Relaxed structures from a DFT study of amorphous Mo80N20; melt-quenched

They can include metastable forms, forms that only their symmetry keeps from distorting, and reference structures, such as a clean host or a free molecule. Many lattices were held, and may come from another functional. Learned potentials proposed many of the starting structures, and made any amorphous part.

A cell of the glass (112 Mo and 28 N atoms), relaxed in PBEsol with its volume free:
140
Lattice="12.4096 0 0 0 12.4096 0 0 0 12.4096" pbc="T T T"
Mo 10.371 9.453 0.043
N 7.319 12.21 0.008
Mo 4.987 8.267 0.143
N 2.599 11.929 0.061
Mo 2.633 6.031 0.241
Mo 0.804 10.772 0.451
Mo 8.64 1.201 0.709
Mo 9.09 3.9 0.688
Mo 6.168 3.002 0.891
Mo 11.902 4.547 0.911
Mo 3.386 1.422 1.059
Mo 5.736 0.407 1.271
N 1.538 7.369 1.307
Mo 10.673 12.11 1.29
N 1.583 4.647 1.403
N 11.474 6.474 1.39
N 8.773 8.985 1.38
Mo 7.987 10.888 1.508
Mo 0.53 1.153 1.636
Mo 3.636 4.035 1.659
N 5.495 4.763 1.682
Mo 9.558 7.11 1.723
N 11.511 10.216 1.674
Mo 7.366 5.504 1.892
Mo 12.258 8.323 1.872
Mo 2.863 8.721 1.862
Mo 5.371 10.405 2.123
Mo 3.048 11.497 2.071
N 4.923 8.402 2.223
Mo 10.59 2.735 2.436
Mo 7.041 8.194 2.394
Mo 4.742 6.41 2.589
N 3.067 2.445 2.821
Mo 7.74 2.434 2.783
Mo 0.997 3.43 2.977
Mo 2.095 6.157 2.974
Mo 9.949 9.788 3.131
Mo 0.048 11.182 3.279
Mo 9.41 0.214 3.411
Mo 11.625 5.908 3.356
Mo 9.103 4.776 3.513
Mo 4.916 1.671 3.634
Mo 6.925 12.238 3.649
Mo 2.234 0.815 3.731
Mo 2.027 9.925 4.045
Mo 11.866 1.164 4.068
Mo 6.29 4.291 4.21
Mo 4.347 8.642 4.248
Mo 3.452 3.699 4.41
Mo 12.139 8.504 4.425
Mo 7.236 9.59 4.434
N 6.828 1.804 4.495
Mo 9.447 7.568 4.519
Mo 6.868 6.823 4.622
Mo 4.43 11.267 4.81
N 10.323 5.683 4.939
Mo 11.327 3.802 5.116
N 10.14 0.707 5.239
Mo 4.225 6.07 5.25
N 9.274 9.635 5.155
Mo 8.827 2.569 5.306
Mo 1.345 5.189 5.309
N 6.396 11.303 5.474
Mo 1.299 2.566 5.599
Mo 2.076 7.695 5.604
Mo 10.796 11.143 5.61
Mo 1.354 11.984 5.906
N 7.346 3.889 6.039
Mo 11.725 6.577 6.116
Mo 6.623 0.814 6.236
Mo 3.59 1.28 6.249
Mo 5.298 3.216 6.344
Mo 8.926 5.182 6.342
Mo 11.509 1.565 6.594
Mo 5.562 8.57 6.584
N 3.377 11.662 6.569
N 2.642 5.997 6.7
Mo 7.948 10.572 6.743
Mo 0.443 9.377 6.83
Mo 6.264 5.608 6.92
Mo 10.201 8.772 6.871
Mo 2.985 9.711 6.991
Mo 9.169 0.562 7.058
Mo 7.928 7.746 7.132
Mo 3.204 4.093 7.293
Mo 5.349 11.344 7.451
Mo 0.294 4.251 7.692
N 11.884 7.819 7.838
Mo 7.503 3.016 7.918
Mo 3.937 7.052 7.896
Mo 1.238 1.488 7.984
Mo 10.173 3.485 8.063
Mo 1.231 6.754 8.157
Mo 0.008 11.553 8.175
Mo 9.816 10.755 8.545
Mo 3.012 12.073 8.632
Mo 5.128 1.55 8.652
N 8.934 1.68 8.695
Mo 10.843 6.265 8.697
N 2.909 8.649 8.762
Mo 7.41 0.118 8.991
Mo 8.19 5.581 8.991
Mo 5.349 4.329 9.132
N 7.551 7.642 9.098
Mo 7.075 9.656 9.114
Mo 10.876 0.947 9.27
Mo 2.869 2.513 9.467
Mo 4.55 9.806 9.472
Mo 11.859 8.852 9.633
Mo 0.024 2.916 9.702
Mo 5.78 6.892 9.715
Mo 1.639 10.043 9.68
Mo 2.992 5.145 10.001
Mo 9.273 8.27 10.025
N 9.631 6.293 10.373
Mo 3.153 7.641 10.529
N 10.271 9.971 10.456
Mo 8.938 2.206 10.621
Mo 0.601 5.736 10.555
Mo 1.331 0.459 10.782
Mo 10.325 4.449 10.81
Mo 11.489 11.522 10.834
Mo 4.039 0.113 10.989
Mo 7.241 3.983 10.965
Mo 6.576 1.22 11.098
Mo 8.734 11.405 11.112
Mo 4.509 3.042 11.333
N 12.197 3.89 11.449
N 2.834 1.839 11.459
N 6.455 7.183 11.626
Mo 6.043 10.808 11.571
Mo 11.03 6.954 11.822
Mo 8.214 6.222 11.866
Mo 1.097 8.26 11.872
Mo 7.596 8.856 12.045
Mo 3.332 10.065 11.987
Mo 11.252 1.98 12.053
Mo 1.695 3.391 12.085
Mo 5.222 5.545 12.051
N 12.305 0.215 12.325

A cell of the glass (112 Mo and 28 N atoms), relaxed in PBEsol with its volume free:
140
Lattice="12.406 0 0 0 12.406 0 0 0 12.406" pbc="T T T"
Mo 8.555 0.548 0.12
Mo 8.771 5.447 0.057
Mo 5.958 0.531 0.234
N 3.829 0.836 0.356
N 10.779 6.405 0.353
Mo 3.533 6.518 0.473
Mo 7.201 3.149 0.568
Mo 5.166 8.561 0.56
Mo 2.22 8.86 0.672
N 0.304 11.579 0.717
Mo 0.114 2.411 0.807
Mo 3.946 11.164 0.752
Mo 1.87 0.574 1.084
Mo 1.622 5.001 1.13
Mo 4.437 4.254 1.225
Mo 9.267 10.583 1.215
Mo 11.209 4.738 1.379
Mo 6.708 6.009 1.459
Mo 9.884 2.059 1.675
Mo 12.279 7.336 1.65
N 3.656 7.945 1.934
Mo 4.595 1.862 1.968
Mo 9.554 7.198 2.025
Mo 11.283 12.348 2.046
N 9.105 0.084 2.236
Mo 6.148 11.052 2.238
N 0.38 3.736 2.3
Mo 7.145 8.682 2.422
Mo 1.196 10.631 2.429
Mo 8.735 4.185 2.489
Mo 7.341 1.304 2.671
Mo 2.309 2.915 2.748
N 9.1 9.183 2.756
Mo 11.141 9.58 2.92
Mo 4.971 6.757 3.087
Mo 2.151 7.187 3.129
N 0.67 8.712 3.124
Mo 4.098 9.528 3.079
Mo 6.108 3.932 3.308
Mo 3.335 12.199 3.264
Mo 11.565 2.727 3.687
Mo 0.983 0.917 3.79
N 5.735 1.922 3.78
Mo 0.527 5.099 3.782
Mo 8.522 10.981 3.839
Mo 7.612 6.278 3.868
Mo 10.246 5.611 4.09
N 2.591 10.557 4.071
Mo 9.382 1.118 4.252
Mo 3.304 4.914 4.298
Mo 11.948 7.589 4.418
Mo 11.573 11.609 4.492
Mo 5.745 12.172 4.489
Mo 3.852 1.823 4.62
Mo 9.195 8.305 4.612
Mo 6.201 8.784 4.858
Mo 1.525 9.156 5.083
Mo 8.524 3.921 5.249
N 10.212 2.649 5.398
Mo 5.789 5.583 5.442
Mo 3.898 7.67 5.366
N 11.874 5.87 5.473
N 0.828 0.095 5.575
Mo 6.543 2.39 5.635
Mo 1.569 3.133 5.554
Mo 3.926 10.407 5.701
Mo 10.999 9.508 5.932
N 6.035 10.617 5.91
Mo 11.706 1.394 6.146
Mo 1.397 6.343 6.199
Mo 11.469 4.069 6.264
N 2.697 4.695 6.319
N 2.997 1.778 6.442
Mo 8.193 6.594 6.412
Mo 7.073 0.015 6.544
Mo 9.813 11.76 6.471
Mo 7.944 9.701 6.588
Mo 4.325 3.423 6.836
N 9.415 8.305 6.856
N 2.134 10.085 6.889
Mo 0.277 11.192 6.946
Mo 10.926 6.905 6.968
Mo 9.161 1.97 7.147
Mo 3.954 6.044 7.375
Mo 4.395 0.708 7.529
Mo 6.969 4.55 7.547
Mo 1.433 1.313 7.64
Mo 6.105 7.584 7.676
Mo 0.683 8.593 7.674
Mo 3.422 8.667 7.827
Mo 5.564 10.515 7.937
Mo 1.739 4.045 8.129
Mo 9.582 4.664 8.109
Mo 6.334 2.179 8.462
Mo 10.03 9.443 8.525
Mo 8.329 11.688 8.545
N 8.247 3.06 8.613
Mo 11.018 0.256 8.702
Mo 2.574 11.128 8.663
Mo 12.109 5.451 8.765
N 0.732 12.182 8.766
Mo 11.527 2.765 8.929
Mo 2.06 6.562 9.048
Mo 5.057 4.704 9.201
Mo 8.625 6.923 9.178
N 4.52 11.741 9.176
Mo 3.269 2.562 9.44
Mo 7.132 9.143 9.426
Mo 11.76 7.858 9.74
Mo 12.372 10.619 9.814
Mo 8.887 1.497 9.978
Mo 6.378 12.352 10.032
Mo 7.892 4.228 10.235
Mo 4.545 7.439 10.176
Mo 1.045 1.112 10.308
Mo 1.992 8.887 10.348
Mo 4.373 10.129 10.522
N 10.852 9.521 10.562
Mo 10.662 5.431 10.75
Mo 9.391 11.038 10.739
Mo 3.772 0.463 10.765
N 7.66 6.183 10.807
Mo 3.128 4.801 10.928
Mo 0.597 3.975 11.007
N 2.657 6.957 11.002
N 5.92 8.816 11.045
N 11.917 2.178 11.104
Mo 5.483 2.796 11.101
N 7.171 1.528 11.307
Mo 5.87 5.481 11.55
Mo 1.807 11.099 11.637
Mo 10.137 2.996 11.654
Mo 0.737 6.642 11.681
Mo 11.305 0.248 11.817
Mo 10.1 8.066 11.846
Mo 7.546 7.796 12.016
N 8.62 9.575 11.978
Mo 6.8 10.542 12.112
Mo 2.788 2.652 12.242
Mo 12.084 9.754 12.374

A cell of the glass (112 Mo and 28 N atoms), relaxed in PBEsol with its volume free:
140
Lattice="12.4061 0 0 0 12.4061 0 0 0 12.4061" pbc="T T T"
N 2.894 4.39 0.117
N 9.784 6.297 0.113
Mo 3.676 10.692 0.306
N 4.946 6.117 0.515
Mo 10.952 0.147 0.555
Mo 5.556 1.481 0.641
Mo 0.951 5.03 0.615
Mo 9.158 10.518 0.597
Mo 10.651 4.554 0.802
Mo 11.426 7.509 0.754
Mo 2.861 2.56 0.945
Mo 4.287 8.007 1.014
N 5.391 9.667 1.093
Mo 12.235 10.013 1.117
Mo 7.844 3.536 1.239
Mo 6.356 11.455 1.191
Mo 1.144 0.134 1.591
Mo 8.279 0.64 1.624
Mo 0.091 2.615 1.558
Mo 7.039 8.528 1.724
Mo 1.535 7.41 1.787
Mo 3.575 5.255 1.922
Mo 6.377 5.922 1.944
Mo 10.112 2.071 2.141
Mo 9.004 6.197 2.072
N 6.739 2.136 2.29
Mo 3.71 0.219 2.423
Mo 9.857 8.87 2.472
Mo 2.287 9.808 2.487
N 0.585 11.015 2.867
Mo 10.868 11.525 2.904
Mo 4.952 3.059 2.972
N 7.819 4.77 3.066
Mo 4.97 10.178 3.077
Mo 1.077 4.996 3.216
Mo 7.94 10.663 3.244
Mo 11.445 6.633 3.26
Mo 6.238 0.474 3.447
Mo 2.24 2.343 3.392
N 2.687 6.359 3.367
Mo 10.881 4.077 3.485
N 0.364 3.179 3.638
Mo 4.452 7.42 3.702
Mo 12.25 9.208 3.703
N 3.309 11.126 3.832
Mo 8.019 2.83 3.934
Mo 7.745 7.798 4.069
Mo 11.932 1.46 4.194
Mo 9.152 0.548 4.257
Mo 1.585 12.225 4.44
Mo 6.309 5.225 4.515
Mo 3.354 4.862 4.678
Mo 9.047 5.371 4.753
Mo 1.649 7.375 4.77
N 4.969 3.622 4.971
N 11.942 7.633 5.036
N 6.024 7.225 5.063
Mo 3.095 9.458 5.126
N 11.528 10.448 5.088
Mo 9.515 10.153 5.209
Mo 5.926 9.328 5.309
Mo 4.56 11.9 5.309
N 10.505 1.299 5.616
Mo 6.184 1.992 5.589
Mo 3.514 2.136 5.57
Mo 9.9 7.723 5.559
Mo 0.903 3.513 5.669
Mo 11.977 5.779 5.9
Mo 7.156 11.588 5.861
Mo 10.426 3.318 5.995
N 2.781 0.254 6.144
Mo 11.463 12.02 6.211
Mo 4.625 7.106 6.579
Mo 12.269 9.118 6.56
Mo 8.779 1.186 6.717
Mo 7.274 6.546 6.727
Mo 7.982 3.836 6.828
Mo 2.174 5.566 6.8
Mo 1.154 1.261 6.944
Mo 5.142 4.399 6.882
N 5.817 0.466 6.972
Mo 1.854 11.035 7.145
N 12.021 2.679 7.188
Mo 2.36 8.437 7.348
Mo 7.847 9.271 7.258
N 9.016 7.512 7.417
Mo 10.022 5.709 7.588
Mo 4.668 10.041 7.602
Mo 3.937 0.348 7.908
Mo 9.565 11.238 7.913
Mo 3.043 3.149 8.001
N 3.695 5.196 8.117
Mo 6.051 2.218 8.197
Mo 0.158 6.587 8.348
Mo 10.55 8.666 8.298
N 4.161 8.088 8.356
Mo 0.529 3.906 8.497
Mo 6.77 11.724 8.469
Mo 12.199 11.346 8.646
Mo 11.208 1.783 8.882
N 7.696 3.274 8.879
Mo 6.136 8.349 8.941
Mo 6.922 5.151 9.072
Mo 8.675 1.437 9.226
N 11.282 5.065 9.166
Mo 2.789 6.644 9.304
Mo 0.919 9.128 9.336
Mo 1.676 1.064 9.426
Mo 8.413 7.155 9.396
Mo 9.457 4.084 9.574
N 8.513 11.815 9.599
Mo 4.683 4.581 9.778
N 11.764 7.896 9.816
Mo 2.742 11.012 9.791
N 12.178 0.449 10.078
Mo 8.586 9.875 10.151
Mo 4.33 1.936 10.28
Mo 3.912 8.84 10.367
Mo 5.175 11.654 10.425
Mo 10.56 6.419 10.624
Mo 10.344 12.051 10.594
Mo 2.214 3.577 10.722
N 7.336 8.273 10.679
Mo 7 2.85 10.867
Mo 11.793 4.037 10.952
N 5.985 1.063 11.105
Mo 11.137 9.408 11.068
Mo 0.732 6.846 11.159
Mo 6.07 6.747 11.299
Mo 7.684 0.001 11.445
Mo 0.631 11.37 11.394
Mo 0.446 1.79 11.59
Mo 6.223 9.667 11.633
Mo 8.15 5.243 11.737
Mo 3.202 6.248 11.68
Mo 2.88 0.581 11.825
Mo 9.713 2.357 11.756
Mo 1.841 8.984 12.057
Mo 8.708 8.022 12.237
Mo 5.206 4.143 12.336
